Computed properties of La2CdPtO6 (R-3)

La2CdPtO6 was derived from La2ZnPtO6 (R-3; itself a constructed crystal) by replacing Zn by Cd.

How was it computed?
Structure relaxed by PBEsol in the program VASP. Relaxed separately: the hybrid HSE06 (VASP), the machine-learned potential SevenNet-l3i5 and r2SCAN (VASP).

Computing times, on virtual CPUs of a shared AMD EPYC server
Method | k-points | One run
PBEsol (VASP) | 5×5×5 | 2.4 min on 1 CPU
r2SCAN (VASP) | 5×5×5 | 3.1 min on 2 CPUs
TASK (VASP) | 5×5×5 | 4.9 min on 1 CPU
RS-DDH (VASP) | 3×3×3 | 9.3 min on 4 CPUs
HSE06 (VASP) | 3×3×3 | 5.2 min on 16 CPUs
SevenNet-l3i5 | n/a | under 1 s on 1 CPU
One run is the wall time to compute the 10-atom cell from scratch, at fixed geometry with those k-points, plus any analysis of its bands, orbitals and charges, which differs between methods. One run of RS-DDH (VASP) leaves out the run for its permittivity. Semilocal runs correct the energies, forces and stresses of HSE06 (VASP) for a coarse k-mesh, and a single run's time leaves them out.

Spin-orbit coupling is left out of the properties listed below, though the crystal holds Pt. The HSE06 k-mesh is coarse, which can put its gap about 0.05 eV off.

Where are the atoms?
{"space_group": "R-3 (No. 148, hexagonal axes)", "abc_angstrom": [5.916, 5.916, 13.422], "angles": [90, 90, 120], "sites": [["O", "18f", 0.0338, 0.4131, 0.2526], ["Cd", "3a", 0, 0, 0], ["La", "6c", 0, 0, 0.2621], ["Pt", "3b", 0, 0, 0.5]]}

La has 6 O at 2.35 to 2.63 Å; Cd has 6 O at 2.26 Å; Pt has 6 O at 2.02 Å.

What does the calculation predict?
Property | PBEsol | HSE06 | SevenNet-l3i5 | r2SCAN
Band gap (eV) | 1.81 | 3.47 | n/a | 2.18
Formation energy (eV/atom) | −2.202 | −2.225 | −2.095 | −2.385
Volume per atom (Å³) | 13.56 | 13.74 | 14.15 | 13.78
Bulk modulus (GPa) | 126 | n/a | 110 | 133
Harmonic-mean electron mass (m_e) | 1.736 | 1.134 | n/a | 1.431
Harmonic-mean hole mass (m_e) | 1.71 | 1.70 | n/a | 1.82
Shear modulus (GPa) | 32 | n/a | 29 | 37

In PBEsol the gap is direct; the valence edge is mainly Pt d and O p; the conduction edge is mainly Pt d and O p. TASK in the program GPAW has no result, as it didn't converge within the allowed steps.

What is known of its stability?
At 0 K, PBEsol finds no imaginary vibration at the zone centre.